Relaxed crystal structures

Ti3Re2Ag (P4/mmm), relaxed in r2SCAN:
{"group": "P4/mmm", "cell": {"a": 3.137, "c": 9.651}, "sites": [["Ti", "1a", 0, 0, 0], ["Ti", "2g", 0, 0, 0.309], ["Re", "2h", 0.5, 0.5, 0.1638], ["Ag", "1d", 0.5, 0.5, 0.5]]}

Ag (Im-3m), no spin, relaxed in r2SCAN:
{"group": "Im-3m", "cell": {"a": 3.265}, "sites": [["Ag", "2a", 0, 0, 0]]}
